Relaxed crystal structures

Tm2Ta3Si4 (P21/c), relaxed in r2SCAN:
{"group": "P2_1/c", "cell": {"a": 6.96, "b": 6.966, "c": 6.811, "beta": 108.88}, "sites": [["Tm", "4e", 0.3124, 0.1697, 0.4357], ["Ta", "2a", 0, 0, 0], ["Ta", "4e", 0.2448, 0.6773, 0.2528], ["Si", "4e", 0.0085, 0.1257, 0.6286], ["Si", "4e", 0.4178, 0.5347, 0.6343]]}

TmTa3C4 (Cmmm), relaxed in r2SCAN:
{"group": "Cmmm", "cell": {"a": 6.477, "b": 9.096, "c": 3.208}, "sites": [["Tm", "2a", 0, 0, 0], ["Ta", "2b", 0.5, 0, 0], ["Ta", "4f", 0.25, 0.25, 0.5], ["C", "4h", 0.2665, 0, 0.5], ["C", "4i", 0, 0.2569, 0]]}

TmTaB4 (P6/mmm), relaxed in r2SCAN:
{"group": "P6/mmm", "cell": {"a": 3.124, "c": 7.139}, "sites": [["Tm", "1a", 0, 0, 0], ["Ta", "1b", 0, 0, 0.5], ["B", "4h", "1/3", "2/3", 0.2677]]}

Tm2Ta2C3 (C2/m), relaxed in r2SCAN:
{"group": "C2/m", "cell": {"a": 11.464, "b": 3.353, "c": 5.699, "beta": 107.3}, "sites": [["Tm", "4i", 0.3874, 0, 0.16], ["Ta", "4i", 0.1459, 0, 0.3376], ["C", "2a", 0, 0, 0], ["C", "4i", 0.254, 0, 0.733]]}

TmTaC2 (R-3m), relaxed in r2SCAN:
{"group": "R-3m", "cell": {"a": 3.268, "c": 16.503}, "sites": [["Tm", "3a", 0, 0, 0], ["Ta", "3b", 0, 0, 0.5], ["C", "6c", 0, 0, 0.2406]]}

Tm2Ta3Ge4 (P21/c), relaxed in r2SCAN:
{"group": "P2_1/c", "cell": {"a": 7.078, "b": 7.074, "c": 6.943, "beta": 109.57}, "sites": [["Tm", "4e", 0.3135, 0.171, 0.442], ["Ta", "2a", 0, 0, 0], ["Ta", "4e", 0.2451, 0.6759, 0.2545], ["Ge", "4e", 0.0116, 0.1315, 0.6345], ["Ge", "4e", 0.4165, 0.5357, 0.6453]]}

TmTaSi (P4/nmm), relaxed in r2SCAN:
{"group": "P4/nmm", "origin": 2, "cell": {"a": 3.963, "c": 7.638}, "sites": [["Tm", "2c", 0.25, 0.25, 0.3527], ["Ta", "2a", 0.75, 0.25, 0], ["Si", "2c", 0.25, 0.25, 0.7574]]}

TmTaGe (P4/nmm), relaxed in r2SCAN:
{"group": "P4/nmm", "origin": 2, "cell": {"a": 3.979, "c": 7.72}, "sites": [["Tm", "2c", 0.25, 0.25, 0.352], ["Ta", "2a", 0.75, 0.25, 0], ["Ge", "2c", 0.25, 0.25, 0.7507]]}

TmTaOs2 (P4/mmm), relaxed in r2SCAN:
{"group": "P4/mmm", "cell": {"a": 3.216, "c": 6.689}, "sites": [["Tm", "1a", 0, 0, 0], ["Ta", "1b", 0, 0, 0.5], ["Os", "2h", 0.5, 0.5, 0.2742]]}
